Relaxed point defects in KInGe4Se6S4 (C2221)

Each is one defect in a periodic cell, named by the atoms that it adds and removes. Nearby atoms may have rearranged, and its site needn't be the most stable one. Unless it was free, the lattice is the bulk crystal's, which may come from another functional.

One Se vacancy (Ge16In4K4S16Se23, charge -1, atomic moments summing to 0.7 μB), relaxed in r2SCAN+rVV10:
63
Lattice="12.7363 0 0 0 -13.9055 0 6.3682 -6.9527 -10.6207" pbc="T T T"
Ge 11.656 -19.092 -10.557
S 14.552 -13.867 -10.608
S 13.19 -6.893 -10.492
Ge 18.444 -15.633 -10.275
Ge 11.973 -8.715 -10.222
Se 7.169 -17.445 -10.126
Se 13.48 -10.516 -10.139
Se 17.208 -11.567 -9.109
Ge 9.734 -6.523 -9.123
Ge 15.95 -13.544 -8.877
Se 10.845 -13.305 -8.932
Se 17.412 -6.451 -8.913
S 17.152 -15.387 -8.465
S 10.562 -8.592 -8.506
K 12.743 -15.992 -8.054
K 6.895 -8.932 -8.095
In 12.734 -11.736 -7.992
In 6.49 -18.698 -7.938
S 14.788 -8.539 -7.494
S 8.312 -15.404 -7.448
Ge 15.998 -6.702 -7.091
Se 8.556 -6.074 -7.088
Ge 9.547 -13.589 -7.03
Se 14.604 -13.304 -7.006
Se 14.717 -4.724 -6.944
Se 8.299 -11.629 -6.747
Se 5.569 -17.457 -5.838
Se 11.992 -10.548 -5.807
Ge 13.426 -8.712 -5.725
Ge 7.006 -15.631 -5.642
S 12.069 -6.969 -5.411
S 10.923 -13.907 -5.277
S 4.593 -6.968 -5.294
S 5.651 -13.909 -5.221
Ge 13.419 -5.235 -5.027
Se 11.947 -3.429 -4.881
Ge 7.002 -12.173 -4.835
Se 5.594 -10.325 -4.753
Se 8.326 -16.216 -3.767
Se 14.674 -9.227 -3.783
Se 14.583 -14.516 -3.729
Se 8.146 -7.556 -3.618
Ge 3.196 -7.263 -3.553
Ge 9.548 -14.222 -3.511
S 1.988 -5.412 -3.222
S 8.335 -12.406 -3.052
In 12.742 -2.163 -2.736
K 12.838 -11.864 -2.563
K 6.303 -4.852 -2.639
In 6.328 -9.161 -2.527
S 10.728 -5.446 -2.201
S 4.226 -12.318 -1.985
Ge 3.079 -14.2 -1.771
Ge 9.512 -7.275 -1.771
Se 10.893 -14.546 -1.651
Se 4.455 -7.524 -1.627
Se 4.365 -2.267 -1.577
Se 10.741 -9.267 -1.523
Se 0.824 -3.44 -0.615
Se 7.033 -10.395 -0.412
Ge 12.069 -5.216 -0.421
S 0.686 -6.955 -0.066
S 1.661 -0.049 -0.042

One interstitial S atom (Ge16In4K4S17Se24, charge -1, atomic moments summing to 0.6 μB), loosely relaxed in r2SCAN+rVV10:
65
Lattice="12.7363 0 0 0 -13.9055 0 6.3682 -6.9527 -10.6207" pbc="T T T"
S 13.521 -20.753 -10.549
Ge 18.335 -15.624 -10.379
Se 7.03 -17.475 -10.199
Ge 12.144 -8.566 -10.215
Se 13.501 -10.46 -10.102
Se 17.261 -11.509 -9.387
S 8.638 -9.893 -9.241
Se 10.787 -18.412 -9.066
Ge 15.966 -13.417 -9.007
Se 10.919 -13.415 -8.88
Ge 9.57 -6.525 -8.856
Se 17.219 -6.399 -8.946
S 17.097 -15.299 -8.541
S 10.987 -8.184 -8.348
In 6.34 -18.688 -8.016
K 12.994 -15.922 -7.986
In 12.719 -11.732 -7.973
K 6.116 -9.039 -7.623
S 8.321 -15.488 -7.475
S 14.728 -8.534 -7.425
Ge 9.549 -13.667 -7.013
Se 14.732 -13.125 -7.044
Ge 15.915 -6.677 -7.048
Se 8.21 -6.297 -6.992
Se 14.648 -4.721 -6.877
Se 8.238 -11.732 -6.78
Se 5.516 -17.487 -5.866
Se 11.88 -10.491 -5.847
Ge 7.019 -15.717 -5.666
Ge 13.374 -8.706 -5.649
S 10.943 -13.983 -5.262
S 4.541 -6.996 -5.272
S 5.666 -14.028 -5.161
S 12.045 -6.966 -5.226
Ge 13.386 -5.207 -4.936
Ge 7.056 -12.31 -4.82
Se 12.081 -3.305 -4.775
Se 5.538 -10.52 -4.714
Se 8.363 -16.358 -3.815
Se 14.64 -9.288 -3.739
Se 8.002 -7.605 -3.709
Se 14.617 -14.385 -3.635
Ge 9.594 -14.378 -3.491
Ge 3.156 -7.316 -3.506
S 2.024 -5.414 -3.178
S 8.41 -12.526 -3.039
K 12.514 -11.878 -2.702
In 6.257 -9.178 -2.616
K 6.301 -4.892 -2.568
In 12.951 -2.231 -2.484
S 10.492 -5.483 -2.39
S 4.467 -12.275 -2.101
Ge 9.383 -7.292 -1.864
Ge 3.221 -14.086 -1.771
Se 10.906 -14.671 -1.59
Se 10.599 -9.297 -1.602
Se 4.422 -7.612 -1.585
Se 4.537 -2.116 -1.545
Ge 12.117 -5.146 -0.781
Se 7.245 -10.326 -0.512
Se 1.44 -3.631 -0.467
Ge 5.758 -12.098 -0.284
S 0.583 -7.015 -0.267
S 1.861 -13.771 -0.019
S 8.1 -6.898 -0.028

One interstitial Ge atom (Ge17In4K4S16Se24, charge +1, atomic moments summing to 0.7 μB), loosely relaxed in r2SCAN+rVV10:
65
Lattice="12.7363 0 0 0 -13.9055 0 6.3682 -6.9527 -10.6207" pbc="T T T"
Ge 18.47 -15.76 -10.367
Ge 12.142 -8.716 -10.255
Se 7.231 -17.514 -10.16
Se 13.645 -10.501 -10.08
Se 10.783 -18.631 -9.122
Se 17.121 -11.683 -9.118
Se 17.21 -6.165 -8.973
Ge 15.847 -13.689 -8.903
Se 10.892 -13.312 -8.934
Ge 9.565 -6.718 -8.872
S 17.219 -15.457 -8.493
S 10.82 -8.518 -8.457
Ge 6.473 -13.476 -7.988
In 12.761 -11.769 -7.995
In 6.435 -18.68 -7.942
K 12.583 -16.062 -7.919
K 6.079 -8.883 -7.858
S 8.254 -15.37 -7.551
S 14.774 -8.389 -7.502
Se 8.132 -11.444 -7.097
Ge 15.923 -6.518 -7.07
Se 14.581 -13.435 -7.003
Se 8.239 -6.414 -6.987
Ge 9.705 -13.5 -6.905
Se 14.655 -4.569 -6.788
Se 5.639 -17.473 -5.756
Se 12.044 -10.535 -5.827
Ge 13.442 -8.665 -5.723
Ge 7.106 -15.678 -5.645
S 5.788 -13.83 -5.384
S 12.062 -6.96 -5.328
S 4.572 -6.845 -5.314
S 11.282 -13.914 -5.181
Ge 7.105 -11.991 -5.009
Ge 13.372 -5.205 -4.905
Se 5.495 -10.339 -4.729
Se 11.87 -3.436 -4.713
Se 8.432 -16.079 -3.77
Se 14.74 -9.202 -3.813
Se 14.656 -14.568 -3.662
Se 8.203 -7.6 -3.67
Ge 9.74 -14.113 -3.58
Ge 3.211 -7.208 -3.546
S 8.528 -12.228 -3.316
S 1.965 -5.405 -3.114
K 12.874 -11.873 -2.731
In 6.315 -9.097 -2.595
K 6.467 -4.865 -2.605
In 12.725 -2.102 -2.649
S 4.407 -12.46 -2.19
S 10.71 -5.474 -2.208
Ge 3.216 -14.299 -1.759
Ge 9.538 -7.336 -1.806
Se 10.882 -14.454 -1.586
Se 10.792 -9.321 -1.61
Se 4.499 -7.482 -1.63
Se 4.464 -2.369 -1.513
Se 7.163 -10.382 -0.51
Ge 12.052 -5.193 -0.466
Se 0.731 -3.361 -0.464
Ge 5.726 -12.217 -0.397
S 7.107 -13.928 -0.047
S 8.157 -7.052 -0.042
S 0.682 -6.964 -0.031
S 1.825 -0.089 -0.009

Se in place of one Ge atom (Ge15In4K4S16Se25, charge +2), loosely relaxed in r2SCAN+rVV10:
64
Lattice="12.7363 0 0 0 -13.9055 0 6.3682 -6.9527 -10.6207" pbc="T T T"
S 6.998 -13.884 -10.602
S 14.509 -14.02 -10.493
Se 13.795 -10.473 -10.252
S 13.278 -6.904 -10.275
Ge 18.393 -15.613 -10.239
Se 7.216 -17.337 -10.1
Ge 12.167 -8.83 -10.03
Se 10.516 -18.273 -9.41
Se 10.828 -13.355 -9.084
Se 17.115 -11.675 -8.987
Se 9.527 -6.491 -9.038
Se 17.334 -6.264 -8.97
Ge 15.932 -13.691 -8.765
S 17.154 -15.502 -8.38
In 12.92 -12.019 -8.39
S 10.88 -9.014 -8.111
In 6.358 -18.542 -7.996
K 6.244 -9.058 -7.887
K 12.579 -16.041 -7.817
S 14.887 -8.372 -7.602
S 8.496 -15.406 -7.456
Ge 9.644 -13.526 -7.073
Ge 16.019 -6.512 -7.077
Se 8.315 -6.25 -7.086
Se 14.532 -13.396 -6.918
Se 8.356 -11.575 -6.859
Se 14.771 -4.545 -6.794
Se 11.864 -10.254 -6.563
Ge 13.494 -8.559 -5.889
Se 5.736 -17.469 -5.759
Ge 7.171 -15.621 -5.664
S 12.087 -6.9 -5.488
S 5.778 -13.92 -5.336
S 11.049 -13.746 -5.312
S 4.584 -6.932 -5.28
Ge 13.428 -5.183 -4.95
Ge 7.09 -12.165 -4.943
Se 5.552 -10.419 -4.771
Se 11.868 -3.467 -4.741
Se 14.626 -9.357 -3.996
Se 8.458 -16.151 -3.759
Se 14.609 -14.622 -3.608
Ge 9.649 -14.136 -3.556
Se 8.117 -7.466 -3.585
Ge 3.135 -7.352 -3.599
S 8.404 -12.33 -3.138
S 1.919 -5.546 -3.12
In 6.325 -9.138 -2.659
K 6.158 -4.856 -2.624
In 12.676 -2.212 -2.616
K 12.788 -11.798 -2.479
S 4.423 -12.558 -2.263
S 10.646 -5.414 -2.097
Ge 3.155 -14.305 -1.723
Se 4.338 -7.744 -1.661
Ge 9.466 -7.258 -1.705
Se 10.915 -14.449 -1.634
Se 10.698 -9.254 -1.49
Se 4.247 -2.398 -1.126
Se 7.097 -10.377 -0.481
Se 0.742 -3.426 -0.473
Ge 5.656 -12.198 -0.442
Ge 11.994 -5.218 -0.319
S 1.649 -13.757 -0.06

Se in place of one Ge atom (Ge15In4K4S16Se25, charge +1, atomic moments summing to 0.7 μB), loosely relaxed in r2SCAN+rVV10:
64
Lattice="12.7363 0 0 0 -13.9055 0 6.3682 -6.9527 -10.6207" pbc="T T T"
S 7.026 -13.934 -10.598
S 14.543 -13.994 -10.51
S 13.32 -6.912 -10.403
Ge 18.427 -15.664 -10.194
Se 13.738 -10.445 -10.225
Ge 12.123 -8.762 -10.061
Se 7.234 -17.399 -10.013
Se 10.823 -13.395 -9.085
Se 17.163 -11.644 -9.055
Se 10.82 -18.254 -9.022
Se 9.408 -6.319 -9.032
Se 17.313 -6.228 -8.976
Ge 15.957 -13.631 -8.783
S 17.147 -15.462 -8.361
In 12.871 -11.983 -8.375
S 10.877 -8.812 -8.104
K 6.387 -8.999 -8.032
In 6.385 -18.605 -7.886
K 12.81 -15.943 -7.871
S 14.833 -8.365 -7.612
S 8.43 -15.431 -7.423
Ge 9.607 -13.565 -7.088
Ge 15.991 -6.521 -7.103
Se 8.306 -6.293 -6.994
Se 14.573 -13.282 -6.925
Se 8.308 -11.618 -6.911
Se 14.737 -4.564 -6.807
Se 11.788 -10.194 -6.615
Ge 13.45 -8.557 -5.895
Se 5.638 -17.439 -5.714
Ge 7.1 -15.616 -5.627
S 12.05 -6.898 -5.466
S 5.721 -13.905 -5.283
S 11.023 -13.76 -5.341
S 4.563 -6.944 -5.315
Ge 7.056 -12.156 -4.962
Ge 13.398 -5.18 -4.959
Se 5.548 -10.388 -4.823
Se 11.869 -3.436 -4.782
Se 14.613 -9.36 -4.017
Se 8.413 -16.125 -3.734
Se 14.729 -14.724 -3.697
Ge 9.63 -14.123 -3.578
Se 8.162 -7.557 -3.587
Ge 3.129 -7.36 -3.626
S 8.399 -12.305 -3.18
S 1.912 -5.551 -3.141
In 6.322 -9.185 -2.665
In 12.718 -2.157 -2.671
K 6.252 -4.891 -2.595
K 12.984 -11.874 -2.433
S 10.686 -5.498 -2.138
S 4.233 -12.469 -2.013
Se 10.938 -14.409 -1.686
Ge 3.035 -14.342 -1.657
Se 4.342 -7.757 -1.696
Ge 9.508 -7.334 -1.708
Se 10.735 -9.328 -1.444
Se 4.288 -2.388 -1.191
Se 7.165 -10.407 -0.534
Se 0.747 -3.45 -0.543
Ge 12.039 -5.261 -0.371
Ge 5.624 -12.142 -0.283
S 1.389 -0.123 -0.182

K in place of one S atom (Ge16In4K5S15Se24, charge +3), loosely relaxed in r2SCAN+rVV10:
64
Lattice="12.7363 0 0 0 -13.9055 0 6.3682 -6.9527 -10.6207" pbc="T T T"
S 14.496 -13.923 -10.614
Ge 18.436 -15.631 -10.208
Ge 11.477 -9.412 -10.24
Se 7.189 -17.438 -10.11
Se 13.42 -10.565 -10.139
Se 17.044 -11.562 -9.207
Se 10.872 -13.213 -8.989
Ge 15.92 -13.601 -8.886
Se 17.324 -6.359 -8.938
Se 10.842 -18.762 -8.827
Ge 9.363 -6.747 -8.847
S 17.146 -15.392 -8.396
S 10.726 -8.512 -8.42
In 6.41 -18.63 -7.96
K 12.704 -15.885 -7.78
In 12.788 -11.854 -7.841
K 6.108 -9.175 -7.779
S 8.367 -15.375 -7.5
S 14.795 -8.426 -7.54
Ge 9.552 -13.528 -7.094
Ge 16.014 -6.603 -7.036
Se 14.691 -13.308 -6.93
Se 8.134 -6.475 -6.939
Se 14.751 -4.632 -6.853
Se 8.325 -11.551 -6.773
Se 11.901 -10.403 -5.913
Se 5.606 -17.423 -5.831
Ge 7.084 -15.62 -5.685
Ge 13.437 -8.658 -5.749
S 10.993 -13.869 -5.382
S 12.081 -6.933 -5.401
S 4.627 -6.945 -5.276
S 5.715 -13.917 -5.237
Ge 13.44 -5.218 -4.961
Ge 7.057 -12.181 -4.882
Se 11.943 -3.435 -4.789
Se 5.491 -10.465 -4.682
Se 14.716 -9.268 -3.86
Se 8.407 -16.196 -3.797
Se 14.536 -14.418 -3.689
Se 8.343 -7.601 -3.696
Ge 9.654 -14.217 -3.615
Ge 3.197 -7.284 -3.553
S 1.996 -5.449 -3.151
S 8.425 -12.407 -3.098
K 6.421 -4.972 -2.854
K 12.558 -11.684 -2.824
In 6.4 -9.001 -2.771
In 12.777 -2.23 -2.667
S 4.395 -12.425 -2.172
S 10.755 -5.49 -2.219
Ge 3.001 -14.167 -1.761
Se 4.399 -2.207 -1.757
Se 10.97 -14.468 -1.714
Se 4.508 -7.585 -1.651
Ge 9.546 -7.295 -1.727
Se 10.684 -9.324 -1.404
Se 7.027 -10.289 -0.468
Se 0.788 -3.414 -0.5
Ge 5.132 -11.509 -0.352
Ge 12.054 -5.235 -0.415
S 0.672 -6.952 -0.006
K 8.149 -0.051 -0.03
S 1.685 0.002 0.001

K in place of one S atom (Ge16In4K5S15Se24, charge -1), relaxed in r2SCAN+rVV10:
64
Lattice="12.7363 0 0 0 -13.9055 0 6.3682 -6.9527 -10.6207" pbc="T T T"
S 8.023 -20.85 -10.617
S 14.553 -13.915 -10.606
Ge 18.468 -15.621 -10.246
Se 13.375 -10.498 -10.107
Se 7.216 -17.407 -10.049
Ge 11.96 -8.43 -9.892
Se 10.925 -18.892 -9.136
Se 17.173 -11.595 -9.075
Se 10.795 -13.266 -9.001
Ge 15.914 -13.585 -8.858
Se 17.395 -6.375 -8.894
Ge 9.435 -6.748 -8.816
S 17.166 -15.392 -8.447
S 10.181 -8.795 -8.392
K 12.52 -16.073 -8.141
K 6.686 -9.055 -8.098
In 12.748 -11.777 -8.021
In 6.44 -18.576 -7.875
S 14.846 -8.494 -7.521
S 8.282 -15.391 -7.396
Ge 9.542 -13.569 -7.085
Se 14.536 -13.423 -7.01
Ge 16.029 -6.648 -7.038
Se 8.177 -6.27 -6.894
Se 14.727 -4.689 -6.94
Se 8.328 -11.6 -6.727
Se 12.047 -10.598 -5.805
Ge 13.411 -8.718 -5.779
Se 5.541 -17.37 -5.742
Ge 7.016 -15.574 -5.563
S 12.032 -6.994 -5.514
S 11.007 -13.898 -5.405
S 4.623 -6.904 -5.257
S 5.679 -13.856 -5.102
Ge 13.359 -5.256 -5.085
Se 11.874 -3.471 -4.888
Ge 7.04 -12.116 -4.815
Se 5.644 -10.258 -4.788
Se 14.711 -9.207 -3.87
Se 8.412 -16.141 -3.718
Se 14.601 -14.579 -3.731
Ge 9.694 -14.163 -3.617
Se 8.175 -7.458 -3.607
Ge 3.175 -7.222 -3.558
S 14.634 -5.415 -3.255
S 8.483 -12.355 -3.078
In 12.841 -2.275 -2.783
In 6.347 -9.064 -2.576
K 13.11 -11.79 -2.53
K 6.235 -4.776 -2.524
S 3.934 -12.143 -2.165
S 10.757 -5.455 -2.16
Se 11.098 -14.434 -1.784
Ge 3.089 -14.151 -1.774
Ge 9.533 -7.284 -1.748
Se 4.42 -7.508 -1.635
Se 10.809 -9.258 -1.525
Se 4.482 -2.078 -1.431
Ge 5.723 -12.497 -0.67
Se 0.822 -3.432 -0.577
Se 7.014 -10.356 -0.516
Ge 12.077 -5.218 -0.374
K 8.429 -0.317 -0.055
S 0.71 -6.936 -0.006

K in place of one S atom (Ge16In4K5S15Se24, charge -2, atomic moments summing to 0.6 μB), relaxed in r2SCAN+rVV10:
64
Lattice="12.7363 0 0 0 -13.9055 0 6.3682 -6.9527 -10.6207" pbc="T T T"
Ge 18.493 -15.601 -10.261
Se 7.246 -17.383 -10.055
Se 13.316 -10.537 -10.113
Ge 11.946 -8.438 -9.8
Se 10.682 -13.205 -9.07
Se 17.152 -11.588 -9.101
Se 10.923 -18.962 -9.04
Se 17.333 -6.341 -8.984
Ge 15.909 -13.596 -8.885
Ge 9.387 -6.788 -8.805
S 17.195 -15.375 -8.461
S 10.105 -8.843 -8.379
K 12.259 -16.043 -8.022
In 12.685 -11.847 -8.043
K 6.632 -9.111 -8.044
In 6.388 -18.567 -7.913
S 14.818 -8.459 -7.577
S 8.375 -15.432 -7.263
Se 14.484 -13.502 -7.067
Ge 15.996 -6.609 -7.107
Ge 9.62 -13.571 -7.033
Se 8.09 -6.298 -6.915
Se 14.71 -4.643 -6.949
Se 8.347 -11.638 -6.632
Se 5.517 -17.35 -5.784
Se 12.073 -10.592 -5.827
Ge 13.406 -8.696 -5.82
S 11.25 -13.847 -5.539
S 12.041 -6.964 -5.515
Ge 7.111 -15.661 -5.416
S 4.606 -6.911 -5.339
Ge 13.371 -5.223 -5.078
S 5.772 -13.915 -5.001
Se 11.88 -3.454 -4.85
Se 5.631 -10.293 -4.76
Ge 7.078 -12.128 -4.689
Se 14.717 -9.195 -3.916
Ge 9.638 -14.11 -3.773
Se 14.685 -14.561 -3.723
Se 8.184 -7.499 -3.621
Ge 3.193 -7.218 -3.607
Se 8.422 -2.423 -3.57
S 14.664 -5.407 -3.265
S 8.443 -12.226 -2.93
In 12.815 -2.16 -2.781
K 13.129 -11.77 -2.597
In 6.36 -9.107 -2.559
K 6.19 -4.775 -2.608
S 10.777 -5.45 -2.182
S 4.023 -12.118 -2.07
Se 11.111 -14.301 -1.9
Ge 3.146 -14.122 -1.752
Ge 9.551 -7.279 -1.774
Se 4.43 -7.5 -1.682
Se 10.833 -9.25 -1.536
Se 4.548 -2.037 -1.396
Ge 5.811 -12.476 -0.557
Se 0.794 -3.382 -0.586
Se 6.916 -10.249 -0.375
Ge 12.085 -5.196 -0.39
K 8.417 -0.688 -0.312
S 1.657 -13.89 -0.019
S 0.729 -6.905 -0.001
S 8.198 -6.941 -0.029

In in place of one S atom (Ge16In5K4S15Se24, charge -1), relaxed in r2SCAN+rVV10:
64
Lattice="12.7363 0 0 0 -13.9055 0 6.3682 -6.9527 -10.6207" pbc="T T T"
S 7.073 -13.902 -10.619
S 14.582 -13.915 -10.608
S 8.168 -6.956 -10.617
In 14.448 -7.014 -10.614
Ge 18.466 -15.642 -10.241
Ge 12.109 -8.59 -10.2
Se 13.414 -10.654 -10.064
Se 7.226 -17.419 -10.048
Se 10.803 -18.613 -9.074
Se 17.197 -11.624 -9.048
Se 17.332 -6.313 -8.955
Se 10.776 -13.343 -8.943
Ge 15.923 -13.6 -8.841
Ge 9.573 -6.682 -8.84
S 17.153 -15.427 -8.446
S 10.574 -8.617 -8.445
K 12.648 -16.022 -8.075
K 6.579 -9.047 -8.112
In 12.701 -11.839 -7.961
In 6.459 -18.662 -7.886
S 14.687 -8.417 -7.607
S 8.273 -15.444 -7.372
Ge 15.946 -6.615 -7.115
Ge 9.504 -13.616 -7.036
Se 14.559 -13.433 -6.974
Se 8.228 -6.388 -6.944
Se 14.669 -4.649 -6.946
Se 8.282 -11.639 -6.73
Se 11.979 -10.567 -5.804
Ge 13.344 -8.677 -5.799
Se 5.552 -17.474 -5.739
Ge 6.966 -15.633 -5.57
S 11.981 -6.951 -5.44
S 4.553 -6.935 -5.356
S 10.925 -13.888 -5.305
S 5.619 -13.901 -5.186
Ge 13.326 -5.213 -5.067
Se 11.896 -3.387 -4.865
Ge 6.967 -12.162 -4.834
Se 5.583 -10.288 -4.809
Se 14.679 -9.208 -3.916
Se 8.321 -16.171 -3.692
Se 14.617 -14.486 -3.678
Se 8.209 -7.454 -3.64
Ge 3.137 -7.211 -3.617
Ge 9.599 -14.205 -3.53
S 14.64 -5.389 -3.27
S 8.337 -12.406 -3.047
In 6.322 -9.022 -2.655
In 12.825 -2.189 -2.736
K 12.988 -11.797 -2.529
K 6.337 -4.835 -2.526
S 10.762 -5.44 -2.15
S 4.243 -12.297 -2.143
Ge 3.211 -14.217 -1.765
Ge 9.55 -7.28 -1.759
Se 10.983 -14.501 -1.687
Se 4.403 -7.482 -1.707
Se 10.83 -9.249 -1.546
Se 4.38 -2.325 -1.526
Se 0.835 -3.433 -0.568
Se 7.021 -10.182 -0.532
Ge 5.811 -12.302 -0.409
Ge 12.086 -5.217 -0.365
